Relaxed structures from a DFT study of an O vacancy near the interface of amorphous HfO2 on amorphous In2O3

They can include metastable forms and reference structures, such as a clean host or a free molecule. Learned potentials proposed many of the starting structures, and made any amorphous part.

A periodic cell (Hf80In104O315, charge +1, net moment 1 μB), relaxed in HSE06:
499
Lattice="11 11 0 -11 11 0 0 0 26.2338" pbc="T T T"
O -0.127 9.507 0.002
O -0.117 20.488 0.033
Hf -3.279 8.133 0.231
Hf 7.725 8.102 0.237
Hf -5.456 5.537 0.321
O -1.471 7.172 0.296
O 5.773 9.426 0.313
O -5.188 9.478 0.282
O -1.473 18.148 0.276
O 0.011 4.538 0.409
O 0.002 15.55 0.408
Hf -5.377 16.474 0.365
In 1.821 5.656 0.535
O 3.914 6.419 0.504
O 3.852 17.481 0.537
In -1.158 11.241 0.647
In 9.845 11.232 0.614
O -9.939 11.839 0.581
O 1.052 11.875 0.564
In 1.79 16.691 0.565
O 7.754 11.8 0.703
O -3.256 11.873 0.758
O 2.721 3.664 0.998
O 2.725 14.679 1
O -8.242 9.687 1.118
O 2.707 9.72 1.075
In 4.152 8.294 1.315
In 0.772 2.897 1.435
In -6.717 8.319 1.402
In 5.749 11.339 1.388
In -5.268 11.358 1.404
In 0.768 13.916 1.442
O 6.613 7.039 1.619
O -4.523 7.171 1.615
O -7.211 12.281 1.613
O 3.799 12.283 1.602
O -2.337 9.334 1.68
O 8.652 9.311 1.696
O -1.088 1.954 1.903
In -0.244 8.293 1.851
O -1.073 12.963 1.935
In -0.284 19.329 1.917
O 1.56 7.224 2.031
In 7.985 13.902 2.018
In -3.045 13.82 2.055
O -5.422 15.597 2.148
O 5.588 15.651 2.101
O 1.457 18.188 2.091
In 2.109 11.173 2.423
In -8.886 11.154 2.458
O 6.159 13.057 2.548
In 4.226 14.112 2.642
O -4.878 13.015 2.658
In -6.801 14.07 2.716
O -2.655 4.784 2.931
O 1.036 4.761 2.925
O 0.984 15.705 2.921
O 0.218 10.153 3.02
O -2.725 15.633 3.142
O 0.226 21.155 3.1
O -5.345 10.208 3.245
O 1.367 1.956 3.304
O 4.237 7.589 3.308
In -3.497 9.247 3.345
O 5.677 10.268 3.284
O 1.383 12.943 3.321
In -4.386 5.924 3.404
O -6.807 7.59 3.376
In 7.494 9.23 3.363
In -4.442 16.926 3.451
In -0.829 16.337 3.634
In -0.801 5.341 3.658
O -0.989 18.428 3.737
In 2.391 6.423 3.751
O -0.834 7.473 3.778
In 2.364 17.463 3.79
In -0.706 1.442 3.931
In -0.682 12.432 3.966
O -2.719 12.951 4.109
O 8.27 13.079 4.083
O 3.492 4.529 4.187
O 3.484 15.518 4.167
O -3.763 7.577 4.423
O 7.161 7.601 4.48
O 2.668 10.534 4.497
O -8.316 10.575 4.517
In 6.428 12.028 4.509
In -4.652 11.956 4.581
O 4.469 13.086 4.56
In 1.575 3.613 4.691
O -6.649 13.038 4.654
In 1.578 14.611 4.682
O -0.56 3.423 4.759
In 4.249 9.051 4.817
In -6.778 9.078 4.854
In 0.753 9.452 4.921
O 7.923 10.487 4.949
O -0.55 14.399 4.855
O -3.086 10.416 4.984
In 0.804 20.617 5.077
O 2.262 8.008 5.242
O 2.23 19.047 5.3
O -4.532 5.053 5.395
In -2.731 14.616 5.426
O -4.589 16.045 5.414
In -2.631 3.57 5.595
O 1.268 5.577 5.609
In -2.043 7.51 5.614
O 1.285 16.575 5.576
In -2.053 18.525 5.633
O -0.312 0.474 5.704
O -1.729 5.495 5.72
O -0.232 11.404 5.709
O -1.766 16.499 5.67
In -6.195 14.745 5.815
In 4.847 14.804 5.768
In 3.31 11.981 5.893
O -5.87 10.733 6.144
In -7.777 11.893 6.127
O 5.039 10.738 6.197
O -4.307 13.429 6.191
O 6.726 13.399 6.219
O 1.832 2.539 6.449
O 1.802 13.357 6.393
O -0.609 8.831 6.457
O -0.649 19.892 6.472
O -6.338 7.969 6.621
O 4.633 7.958 6.613
In -1.947 10.506 6.672
In 8.971 10.537 6.695
In 2.64 6.703 6.966
In -0.265 15.967 7.012
In 2.624 17.73 6.981
In -0.221 5.003 7.108
In -4.972 6.374 7.133
In 6.021 6.372 7.146
O 4.203 5.224 7.231
O 7.604 7.845 7.193
O -3.377 7.864 7.182
O 4.19 16.255 7.202
O 4.219 13.416 7.346
O -1.341 3.14 7.437
In 0.337 1.562 7.538
In 0.181 12.687 7.519
O -6.767 13.358 7.455
O -1.395 14.127 7.466
O -9.11 10.881 7.572
In -4.966 12.381 7.833
In 5.957 12.369 7.831
In -5.22 9.347 7.862
In 5.625 9.372 7.921
O -3.52 10.802 8.068
O 7.341 10.756 8.088
O 1.551 15.928 8.124
O 1.61 5.016 8.17
O -0.823 6.574 8.415
O -0.692 10.985 8.376
O 10.104 11.093 8.398
O -0.934 17.414 8.36
In 2.987 14.569 8.535
O 1.648 18.636 8.541
In 2.971 3.569 8.551
O -3.689 5.145 8.59
O 1.778 7.692 8.555
In 0.19 8.944 8.627
O -3.744 16.163 8.635
In 0.354 20.243 8.586
O -6.252 10.942 8.934
O 4.532 11.019 9.01
In -2.756 7.129 9.108
O -5.036 7.647 9.092
O 5.904 7.689 9.103
In -2.741 18.169 9.092
O 1.512 13.049 9.291
O 1.532 2.118 9.367
In -2.289 3.46 9.355
In -2.329 14.523 9.369
In -8.308 11.289 9.544
O -4.378 13.379 9.579
O 6.568 13.381 9.561
O -1.55 8.857 9.736
In 0.714 17.012 9.708
O -1.454 19.866 9.706
In 0.806 5.988 9.809
O -0.501 4.298 9.92
In 2.61 11.347 9.892
In -2.358 10.806 10.003
In 8.591 10.791 10.022
O -0.537 15.307 9.998
In 6.041 15.482 10.147
O 4.019 4.153 10.206
O 4.053 15.175 10.151
In -4.997 15.462 10.176
O -9.596 9.916 10.372
O 1.332 9.871 10.394
O -1.712 1.782 10.612
O -1.693 12.788 10.609
O -4.301 9.961 10.79
O 6.578 10.053 10.816
In -5.355 11.755 10.788
In 5.555 11.9 10.846
In 0.389 2.867 11.107
In 0.332 13.846 11.11
O -3.095 7.266 11.198
In -5.329 7.985 11.153
In 5.624 7.987 11.151
O -3.105 18.312 11.175
O 3.565 18.411 11.247
O -3.175 4.235 11.281
O 3.526 7.405 11.282
O -7.32 11.998 11.263
O -3.197 15.243 11.318
O 0.402 7.173 11.441
O 0.443 18.129 11.423
O 1.643 4.802 11.543
O 3.611 12.185 11.475
O 1.671 15.713 11.532
O -5.269 5.88 11.695
O 5.71 5.887 11.711
In -1.326 19.257 11.812
In 1.978 19.577 11.841
In -1.366 8.25 11.862
In 1.951 8.555 11.917
In 3.664 16.404 11.943
In 3.642 5.401 11.989
O 8.947 10.248 12.1
O -1.985 10.275 12.077
In -2.751 13.572 12.441
In 8.299 13.573 12.422
O -4.277 12.157 12.468
O 6.713 12.228 12.48
In -3.343 5.825 12.731
O 0.936 12.552 12.704
In -3.366 16.873 12.725
O 1.14 1.762 12.763
O -0.78 3.669 12.832
In -7.803 13.088 12.935
O -0.771 14.665 12.878
In 0.204 16.495 12.908
In 0.202 5.513 13.011
In 7.054 10.279 13.148
O -6.598 14.694 13.127
O 4.468 14.724 13.113
O -5.196 8.689 13.166
O 5.788 8.658 13.159
In -3.825 10.248 13.233
In 3.001 13.317 13.155
O 0.174 9.052 13.302
In -0.535 10.988 13.343
O 0.167 19.988 13.295
O -1.524 6.759 13.415
O -1.517 17.755 13.385
O -7.912 9.058 13.524
O 3.097 9.104 13.553
In 10.144 10.737 13.732
O -1.75 12.565 14.014
O 9.283 12.583 14.011
O 3.963 17.091 14.147
O 3.974 6.095 14.177
O -3.841 14.442 14.17
O 7.223 14.472 14.172
O 1.635 14.85 14.207
O 1.453 4.128 14.307
Hf 0.171 2.645 14.535
O -4.286 6.001 14.56
O -7.321 11.955 14.583
O 3.644 12.038 14.639
Hf 0.093 13.648 14.613
O -4.282 16.978 14.575
O 0.804 6.569 14.734
Hf -6.501 8.085 14.697
Hf 4.496 8.117 14.73
O -2.274 9.297 14.683
O 8.782 9.301 14.672
O 0.762 17.346 14.737
In -8.778 10.41 14.783
In 2.255 10.465 14.839
Hf -5.627 15.316 14.813
Hf 5.424 15.312 14.801
O 0.51 0.526 15.115
O -4.115 11.349 15.149
O 6.903 11.324 15.125
O 0.5 11.57 15.123
Hf -0.555 8.065 15.151
Hf -0.549 18.925 15.152
Hf 2.406 5.546 15.531
Hf 2.451 16.487 15.519
Hf -3.087 13.2 15.619
Hf 7.961 13.205 15.617
O -1.303 3.595 15.652
O 1.192 8.913 15.746
O -1.341 14.623 15.66
O 1.181 19.804 15.701
O -4.858 8.396 15.822
O 6.198 8.413 15.79
O 3.568 3.88 15.922
O 3.61 14.854 15.926
O -7.182 9.74 16.074
O 3.884 9.775 16.066
Hf -6.088 11.603 16.202
Hf 4.939 11.633 16.207
O -1.773 6.527 16.264
O 3.332 7.235 16.333
O -5.122 13.594 16.268
O 5.919 13.598 16.254
O -1.797 17.492 16.265
O 3.323 18.177 16.314
Hf -3.851 6.834 16.435
Hf -3.87 17.814 16.445
Hf 8.063 10.036 16.5
Hf -2.921 10.077 16.488
O 0.938 2.432 16.556
O -1.865 11.831 16.589
O 9.159 11.779 16.558
O 0.885 13.458 16.609
O -5.285 5.347 16.693
O -5.312 16.345 16.707
O -0.967 9.37 16.912
O -0.994 20.259 16.889
Hf -1.599 4.728 17.264
Hf -1.627 15.714 17.306
Hf 0.11 0.799 17.398
O 1.732 5.074 17.377
Hf 2.251 8.55 17.4
Hf 0.084 11.78 17.411
O 1.761 16.051 17.369
Hf 2.275 19.538 17.365
O -2.957 3.226 17.468
O -4.758 10.7 17.473
O 6.262 10.717 17.481
O -2.983 14.216 17.48
Hf 2.569 3.144 17.635
O -7.35 12.16 17.623
O 3.669 12.171 17.638
O -3.183 8.373 17.748
Hf 2.576 14.124 17.655
O 7.784 8.347 17.762
O -9.513 10.412 17.881
O 1.513 10.438 17.903
Hf -4.774 14.976 18.007
Hf 6.249 14.986 18
O 0.65 7.5 18.124
O 0.673 18.476 18.118
O -3.353 5.61 18.239
O -3.365 16.598 18.248
O -6.608 14.428 18.561
O 4.407 14.445 18.56
O -0.392 4.445 18.772
Hf -1.094 8.615 18.823
O 8.493 10.348 18.807
O -2.524 10.372 18.827
O -0.385 15.449 18.784
Hf -1.066 19.598 18.827
O 1.498 1.687 18.935
O -0.916 1.551 19.027
O -0.913 12.552 19.05
O 1.504 12.69 18.953
Hf -4.43 9.667 19.124
Hf 6.572 9.663 19.129
O -7.824 9.052 19.179
O 3.176 9.064 19.197
Hf 1.198 5.828 19.36
O -5.161 7.836 19.387
O 5.825 7.84 19.386
Hf -8.081 11.154 19.373
Hf 2.928 11.164 19.385
Hf 1.215 16.826 19.357
O 2.13 3.901 19.632
O 3.122 6.301 19.56
O 2.14 14.897 19.639
O 3.142 17.288 19.576
O -1.97 7.196 19.91
O -6.033 10.712 19.917
O 4.977 10.719 19.921
O -1.963 18.189 19.909
Hf 0.239 2.928 20.125
Hf 0.246 13.928 20.14
O -4.875 15.45 20.085
O 6.139 15.455 20.083
Hf -3.861 6.387 20.222
Hf -3.864 17.389 20.221
O -0.508 9.894 20.253
O -0.494 20.893 20.252
Hf -2.05 11.583 20.442
Hf 8.959 11.57 20.424
Hf -6.977 7.684 20.508
Hf 4.014 7.681 20.506
Hf -6.91 14.649 20.53
Hf 4.102 14.658 20.529
O 0.475 7.418 20.633
O -3.784 12.786 20.623
O 7.221 12.778 20.609
O 0.481 18.419 20.628
O -7.33 12.685 20.786
O 3.67 12.694 20.8
O -3.809 10.228 21.065
O 7.206 10.22 21.054
O 0.28 4.896 21.172
O -9.067 10.737 21.212
O 1.924 10.746 21.218
O 0.288 15.899 21.18
O -1.394 2.446 21.333
O -2.57 5.119 21.293
O -2.577 16.117 21.289
O -1.394 13.453 21.355
O 5.466 6.647 21.491
O -5.531 6.652 21.511
Hf -5.367 11.759 21.539
Hf 5.649 11.756 21.545
Hf 0.837 9.088 21.726
Hf 0.847 20.082 21.736
Hf -1.101 6.518 21.839
Hf 7.447 14.476 21.838
Hf -1.098 17.513 21.841
Hf -3.566 14.484 21.85
O 1.107 2.458 21.984
O 3.198 4.699 21.979
O -3.199 7.563 22.02
O 2.765 8.074 22.034
O 1.105 13.462 21.998
O 3.211 15.704 21.986
O -3.205 18.562 22.019
O 2.779 19.066 22.042
O -5.629 13.836 22.15
O 5.384 13.836 22.147
O -1.666 11.098 22.388
O 9.337 11.09 22.372
O -0.994 8.499 22.642
O -0.987 19.495 22.641
O -6.731 10.928 22.743
O 4.268 10.919 22.737
Hf -8.51 12.061 22.816
Hf 2.498 12.068 22.808
Hf -2.956 9.54 22.892
Hf 8.054 9.533 22.892
Hf 1.326 4.431 22.999
Hf 1.331 15.439 23.011
O -4.544 4.778 23.194
O 0.68 6.45 23.165
O -4.559 15.784 23.192
O 0.691 17.456 23.172
Hf -0.752 1.756 23.271
Hf -0.756 12.766 23.291
Hf -4.54 6.801 23.381
Hf 6.43 6.811 23.37
O -4.206 11.307 23.536
O 6.791 11.299 23.513
O 8.224 13.742 23.5
O -2.781 13.767 23.525
O -4.848 8.831 23.637
O 6.15 8.837 23.635
Hf -6.573 15.392 23.632
Hf 4.441 15.386 23.628
O 1.133 9.02 23.821
O -10.16 11.579 23.818
O 0.843 11.583 23.831
O -7.993 13.81 23.822
O 3.016 13.813 23.823
O 1.144 20.021 23.831
O -1.729 6.24 23.925
O 4.516 6.442 23.924
O -1.716 17.236 23.915
O -0.226 3.623 23.989
Hf 2.593 7.303 23.995
O -0.224 14.629 24.002
O 4.555 17.424 23.996
Hf 2.61 18.302 24.01
O 2.493 5.21 24.5
Hf 5.021 10.294 24.544
O 2.502 16.215 24.502
Hf -5.97 10.3 24.551
Hf -0.535 7.853 24.688
Hf -0.531 18.853 24.693
O -2.427 8.981 24.8
O 8.582 8.977 24.801
O -7.491 8.922 24.914
O 3.487 8.92 24.921
O -7.843 11.438 24.883
O 3.162 11.448 24.863
O -1.625 12.107 25.032
O 9.391 12.094 25.004
Hf 7.463 12.727 25.097
Hf -3.548 12.753 25.111
In -1.553 4.684 25.31
In -1.567 15.7 25.319
O -4.107 6.558 25.411
O -4.133 17.562 25.385
Hf -9.222 10.107 25.549
Hf 1.745 10.151 25.502
O -6.001 14.883 25.517
O 4.989 14.893 25.528
O 1.249 7.312 25.592
O -5.495 12.123 25.601
O 5.506 12.105 25.588
O 1.267 18.337 25.6
In -7.43 13.243 25.888
In 3.57 13.244 25.883
O -3.091 3.537 26.168
O -3.128 14.585 26.213

A periodic cell (Hf80In104O315), relaxed in HSE06:
499
Lattice="11 11 0 -11 11 0 0 0 26.2338" pbc="T T T"
O -0.122 9.497 0.02
O -0.118 20.489 0.026
Hf -3.277 8.115 0.243
Hf 7.725 8.108 0.234
O -1.473 7.162 0.295
O 5.792 9.441 0.29
O -5.202 9.458 0.3
O -1.474 18.148 0.282
O 0.008 4.538 0.407
Hf -5.425 5.505 0.352
O 0.007 15.543 0.411
Hf -5.41 16.498 0.359
O 3.889 6.446 0.516
O 3.878 17.454 0.529
In 1.805 5.672 0.569
In -1.154 11.238 0.64
In 9.838 11.226 0.627
O -9.94 11.843 0.574
O 1.056 11.856 0.575
In 1.802 16.675 0.576
O 7.744 11.84 0.733
O -3.252 11.854 0.75
O 2.725 3.667 0.995
O 2.725 14.671 1.002
O -8.253 9.699 1.108
O 2.735 9.708 1.091
In 0.774 2.896 1.427
In -6.759 8.306 1.38
In 4.214 8.307 1.359
In -5.257 11.347 1.411
In 5.742 11.342 1.397
In 0.772 13.908 1.447
O -4.478 7.118 1.624
O 6.561 7.089 1.621
O -7.202 12.281 1.612
O 3.796 12.282 1.606
O -2.346 9.326 1.693
O 8.664 9.323 1.678
O -1.083 1.953 1.902
In -0.264 8.313 1.895
O -1.078 12.957 1.927
In -0.261 19.317 1.905
In 7.962 13.855 2.042
O 1.519 7.224 2.06
In -3.038 13.837 2.054
O -5.419 15.61 2.134
O 5.586 15.615 2.126
O 1.505 18.205 2.08
In 2.121 11.163 2.45
In -8.877 11.159 2.458
O -4.87 13.023 2.641
O 6.131 13.026 2.62
In -6.79 14.072 2.712
In 4.214 14.077 2.703
O 1.028 4.751 2.908
O 1.013 15.722 2.917
O -2.683 4.721 2.992
O 0.218 10.157 3.07
O -2.702 15.674 3.066
O 0.239 21.149 3.082
O 5.677 10.217 3.24
O 1.372 1.954 3.295
O 4.218 7.584 3.336
In 7.507 9.217 3.35
O -5.328 10.224 3.27
O 1.374 12.947 3.314
In -4.399 5.91 3.431
O -6.792 7.598 3.361
In -3.492 9.232 3.37
In -4.416 16.912 3.442
In -0.813 5.331 3.635
In -0.816 16.324 3.641
O -0.921 7.438 3.75
O -0.948 18.425 3.73
In 2.377 6.445 3.774
In 2.376 17.452 3.794
In -0.7 1.437 3.93
In -0.689 12.435 3.96
O -2.726 12.986 4.114
O 8.272 13.02 4.09
O 3.496 4.521 4.177
O 3.497 15.526 4.174
O -3.793 7.576 4.456
O 7.201 7.577 4.46
O -8.303 10.574 4.519
O 2.692 10.559 4.497
In -4.64 11.969 4.585
In 6.377 11.971 4.557
O 4.38 13.042 4.646
In 1.581 3.615 4.673
O -6.628 13.029 4.654
In 1.592 14.608 4.686
O -0.556 3.419 4.762
In 4.247 9.066 4.83
O -0.55 14.41 4.811
In -6.761 9.075 4.856
O 7.954 10.453 4.933
In 0.805 9.556 5.008
O -3.078 10.438 4.987
In 0.822 20.593 5.047
O 2.257 8.032 5.273
O 2.255 19.042 5.296
O -4.553 5.033 5.405
O -4.571 16.023 5.412
In -2.651 3.57 5.54
In -2.693 14.595 5.499
O 1.276 5.586 5.583
In -2.035 7.513 5.629
O 1.283 16.587 5.573
In -2.024 18.525 5.621
O -0.263 0.471 5.693
O -1.744 5.489 5.696
O -0.239 11.453 5.728
O -1.75 16.497 5.682
In -6.191 14.741 5.81
In 4.827 14.767 5.801
O 5.15 10.714 6.117
In -7.771 11.889 6.14
In 3.26 11.903 6.109
O -5.879 10.733 6.178
O -4.293 13.411 6.218
O 6.732 13.402 6.203
O 1.847 2.54 6.425
O -0.62 8.866 6.459
O 1.824 13.505 6.457
O -0.615 19.884 6.452
O 4.663 7.935 6.6
O -6.338 7.975 6.633
In -1.967 10.532 6.691
In 9.037 10.542 6.662
In 2.641 6.72 6.971
In -0.23 15.972 7.032
In 2.627 17.733 6.997
In -0.234 4.992 7.065
In 6.034 6.347 7.145
In -4.969 6.373 7.129
O 4.192 5.223 7.218
O -3.381 7.849 7.188
O 7.615 7.87 7.169
O 4.199 16.261 7.21
O -1.333 3.134 7.442
O 4.272 13.417 7.43
O -1.377 14.132 7.443
In 0.357 1.588 7.531
O -6.767 13.372 7.456
O -9.083 10.911 7.618
In 0.239 12.683 7.551
In 5.783 9.327 7.83
In 6.036 12.37 7.831
In -5.264 9.368 7.891
In -4.977 12.385 7.863
O 1.58 4.999 8.147
O -3.556 10.786 8.099
O 7.454 10.771 8.054
O 1.588 16.008 8.141
O -0.867 6.535 8.373
O -0.759 11.032 8.388
O 10.168 11.098 8.393
O -0.909 17.428 8.358
In 2.986 3.604 8.548
In 2.968 14.578 8.54
O -3.717 5.152 8.614
O 1.725 7.664 8.555
In 0.237 9.06 8.634
O -3.708 16.152 8.603
O 1.686 18.677 8.567
In 0.41 20.276 8.598
O 4.762 10.932 8.914
O -6.284 10.987 8.998
In -2.752 7.137 9.109
O 5.964 7.649 9.084
O -5.035 7.684 9.11
In -2.716 18.176 9.078
In -2.303 3.471 9.347
O 1.51 13.111 9.329
O 1.516 2.17 9.365
In -2.292 14.519 9.366
In 2.679 11.277 9.474
In -8.327 11.355 9.608
O -4.397 13.403 9.593
O 6.653 13.367 9.57
O -1.528 8.867 9.742
In 0.723 17.038 9.74
O -1.405 19.86 9.686
In 0.763 6.014 9.758
O -0.556 4.352 9.977
In -2.375 10.819 10.037
In 8.656 10.782 9.98
O -0.497 15.298 9.961
O 4.052 4.226 10.168
O 4.042 15.141 10.185
In 6.028 15.45 10.165
In -4.958 15.492 10.166
O 1.385 9.906 10.323
O -9.599 9.966 10.438
O -1.671 1.789 10.632
O -1.702 12.795 10.6
O 6.722 9.957 10.789
In 5.644 11.739 10.777
In -5.426 11.864 10.838
O -4.374 10.028 10.863
In 0.341 2.876 11.082
In 5.679 7.996 11.139
In 0.412 13.878 11.119
O -3.096 7.276 11.204
In -5.338 7.976 11.161
O 3.664 11.971 11.227
O -3.057 18.303 11.165
O -3.185 4.229 11.305
O 3.57 7.429 11.259
O -7.394 12.162 11.331
O -3.168 15.258 11.302
O 3.57 18.413 11.267
O 0.434 7.172 11.432
O 0.461 18.169 11.447
O 1.665 4.77 11.522
O 1.659 15.787 11.529
O -5.28 5.863 11.711
O 5.748 5.906 11.711
In 1.984 8.609 11.826
In -1.302 19.268 11.808
In -1.348 8.258 11.854
In 2.001 19.586 11.87
In 3.671 5.426 11.956
In 3.646 16.398 11.957
O -2.026 10.266 12.114
O 9.038 10.28 12.06
In -2.698 13.582 12.42
In 8.256 13.557 12.423
O -4.286 12.233 12.479
O 6.714 12.151 12.462
O 0.966 1.601 12.713
In -3.353 5.829 12.74
In -3.318 16.875 12.714
O 1.147 12.759 12.773
O -0.771 14.678 12.845
O -0.762 3.678 12.863
In 0.214 5.508 12.934
In 3.212 13.072 12.903
In -7.952 13.243 13.045
In 0.231 16.523 12.988
In -3.934 10.282 13.147
O -6.554 14.716 13.106
O 4.398 14.689 13.123
O -5.198 8.654 13.175
O 5.806 8.694 13.159
In 7.197 10.241 13.219
O 0.162 8.996 13.321
In 10.507 11.021 13.29
O 0.196 20.078 13.293
O -1.515 6.748 13.411
O -1.494 17.789 13.389
O 3.082 9.075 13.521
O -7.893 9.089 13.551
In -0.851 10.75 13.753
O -1.717 12.594 14.016
O 9.266 12.568 13.997
O 1.62 3.912 14.21
O 3.983 6.092 14.15
O -3.791 14.45 14.174
O 7.168 14.459 14.152
O 3.981 17.091 14.179
O 1.456 15.136 14.314
Hf 0.175 13.66 14.537
Hf 0.121 2.665 14.595
O -4.284 5.984 14.581
O -7.336 12.024 14.596
O 3.689 11.963 14.572
O -4.253 16.989 14.552
Hf -6.494 8.111 14.725
Hf 4.495 8.098 14.69
O -2.223 9.308 14.678
O 8.71 9.284 14.681
O 0.809 17.575 14.728
O 0.775 6.384 14.754
In 2.225 10.428 14.783
In -8.742 10.456 14.824
Hf -5.573 15.311 14.789
Hf 5.366 15.322 14.805
O 0.514 0.575 15.105
O -4.096 11.327 15.13
O 6.894 11.358 15.139
O 0.515 11.544 15.133
Hf -0.549 19.076 15.122
Hf -0.542 7.939 15.164
Hf 2.455 5.487 15.516
Hf 2.408 16.555 15.53
O -1.331 3.628 15.649
Hf -3.037 13.209 15.622
Hf 7.924 13.209 15.597
O 1.182 8.836 15.714
O -1.306 14.601 15.657
O 1.195 19.911 15.746
O -4.8 8.416 15.806
O 6.132 8.39 15.819
O 3.615 3.854 15.926
O 3.569 14.887 15.927
O -7.115 9.779 16.062
O 3.821 9.752 16.07
Hf -6.06 11.631 16.195
Hf 4.917 11.615 16.193
O -1.797 6.495 16.274
O 3.321 7.19 16.306
O -5.079 13.598 16.262
O 5.882 13.602 16.253
O -1.76 17.534 16.258
O 3.336 18.239 16.336
Hf -3.843 17.837 16.419
Hf -3.869 6.815 16.451
Hf -2.942 10.038 16.504
Hf 8.085 10.087 16.476
O 0.895 2.459 16.6
O -1.84 11.779 16.564
O 9.141 11.842 16.577
O 0.934 13.45 16.568
O -5.313 5.348 16.71
O -5.279 16.35 16.677
O -0.998 9.26 16.896
O -0.958 20.392 16.903
Hf -1.623 4.713 17.296
Hf -1.593 15.738 17.265
Hf 0.089 0.778 17.391
O 1.766 5.054 17.366
Hf 2.279 8.546 17.364
Hf 0.112 11.811 17.403
O 1.735 16.086 17.381
Hf 2.253 19.553 17.399
O -2.983 3.219 17.464
O -4.743 10.718 17.483
O 6.244 10.705 17.462
O -2.953 14.233 17.474
Hf 2.582 3.125 17.647
O -7.33 12.171 17.627
O 3.648 12.164 17.616
Hf 2.57 14.156 17.635
O 7.826 8.381 17.736
O -3.216 8.35 17.774
O -9.481 10.44 17.901
O 1.482 10.42 17.896
Hf -4.751 14.991 17.99
Hf 6.228 14.977 18.003
O 0.674 7.481 18.114
O 0.652 18.509 18.138
O -3.353 16.62 18.229
O -3.365 5.596 18.253
O -6.589 14.446 18.558
O 4.395 14.425 18.565
O -0.382 4.447 18.775
Hf -1.067 8.599 18.831
O -2.51 10.355 18.815
O 8.477 10.38 18.819
O -0.39 15.453 18.779
Hf -1.098 19.625 18.808
O 1.512 1.692 18.948
O 1.5 12.697 18.941
O -0.904 1.547 19.039
O -0.915 12.557 19.038
Hf -4.427 9.666 19.132
Hf 6.572 9.675 19.114
O -7.821 9.063 19.2
O 3.185 9.064 19.175
Hf 1.216 5.827 19.349
O -5.173 7.842 19.401
O 5.844 7.844 19.376
Hf -8.07 11.165 19.381
Hf 2.922 11.164 19.371
Hf 1.2 16.835 19.369
O 2.145 3.901 19.633
O 3.139 6.301 19.566
O 2.132 14.908 19.638
O 3.128 17.3 19.573
O -1.967 7.189 19.912
O -6.023 10.721 19.924
O 4.973 10.725 19.912
O -1.959 18.2 19.905
Hf 0.253 2.926 20.129
Hf 0.24 13.935 20.133
O -4.852 15.455 20.077
O 6.124 15.454 20.086
Hf -3.867 6.389 20.227
Hf -3.853 17.391 20.211
O -0.502 9.896 20.26
O -0.507 20.888 20.251
Hf -2.04 11.572 20.432
Hf 8.957 11.581 20.435
Hf -6.985 7.684 20.517
Hf 4.026 7.691 20.501
Hf -6.892 14.656 20.526
Hf 4.09 14.652 20.532
O 0.473 7.424 20.62
O -3.776 12.779 20.617
O 7.22 12.786 20.618
O 0.492 18.412 20.655
O -7.323 12.694 20.795
O 3.663 12.689 20.796
O -3.796 10.222 21.062
O 7.196 10.226 21.059
O 0.289 4.9 21.171
O -9.07 10.744 21.218
O 1.928 10.74 21.212
O 0.281 15.898 21.182
O -1.386 2.449 21.342
O -2.574 5.117 21.293
O -1.394 13.45 21.347
O -2.568 16.122 21.288
O -5.534 6.648 21.51
O 5.475 6.655 21.488
Hf -5.354 11.761 21.547
Hf 5.643 11.756 21.544
Hf 0.844 9.084 21.733
Hf 0.843 20.088 21.738
Hf -1.097 6.514 21.839
Hf -3.553 14.482 21.84
Hf 7.436 14.481 21.848
Hf -1.098 17.52 21.845
O 1.112 2.462 21.99
O 3.209 4.698 21.978
O -3.202 7.56 22.025
O 2.772 8.072 22.031
O 1.104 13.461 21.993
O 3.202 15.703 21.985
O -3.197 18.565 22.018
O -5.613 13.838 22.145
O 2.774 19.072 22.052
O 5.376 13.834 22.15
O -1.665 11.095 22.384
O 9.337 11.095 22.381
O -0.99 8.495 22.645
O -0.987 19.5 22.648
O -6.729 10.926 22.745
O 4.268 10.921 22.738
Hf -8.503 12.065 22.816
Hf 2.494 12.065 22.81
Hf -2.951 9.537 22.897
Hf 8.05 9.537 22.891
Hf 1.333 4.436 23
Hf 1.326 15.435 23.013
O -4.553 4.78 23.196
O 0.69 6.455 23.158
O -4.55 15.784 23.185
O 0.681 17.45 23.184
Hf -0.751 1.761 23.281
Hf -0.756 12.762 23.285
Hf -4.555 6.806 23.384
Hf 6.445 6.807 23.37
O -4.207 11.303 23.53
O 6.791 11.304 23.521
O -2.781 13.755 23.515
O 8.224 13.753 23.511
O -4.849 8.834 23.638
O 6.152 8.836 23.63
Hf -6.564 15.394 23.629
Hf 4.431 15.391 23.634
O 1.138 9.019 23.829
O -10.157 11.583 23.825
O 0.841 11.581 23.825
O -7.98 13.81 23.823
O 3.01 13.811 23.823
O 1.141 20.02 23.836
O -1.716 6.235 23.924
O 4.532 6.44 23.938
O -1.727 17.239 23.92
O -0.221 3.627 23.992
Hf 2.6 7.301 24
O -0.228 14.626 24.001
O 4.537 17.434 23.968
Hf 2.603 18.302 24.015
O 2.502 5.212 24.492
Hf 5.025 10.294 24.547
O 2.502 16.211 24.502
Hf -5.972 10.299 24.553
Hf -0.533 7.852 24.696
Hf -0.529 18.851 24.698
O -2.427 8.975 24.805
O 8.578 8.978 24.802
O -7.497 8.922 24.922
O 3.495 8.922 24.914
O -7.838 11.444 24.88
O 3.16 11.446 24.87
O -1.62 12.098 25.024
O 9.382 12.096 25.016
Hf -3.542 12.748 25.112
Hf 7.457 12.74 25.105
In -1.56 4.685 25.316
In -1.561 15.7 25.325
O -4.118 6.555 25.406
O -4.128 17.558 25.394
Hf -9.23 10.126 25.542
Hf 1.76 10.135 25.527
O -5.996 14.891 25.519
O 4.994 14.888 25.524
O 1.254 7.31 25.594
O -5.49 12.115 25.603
O 5.506 12.11 25.595
O 1.262 18.321 25.608
In -7.42 13.247 25.89
In 3.57 13.245 25.89
O -3.108 3.552 26.186
O -3.109 14.563 26.2
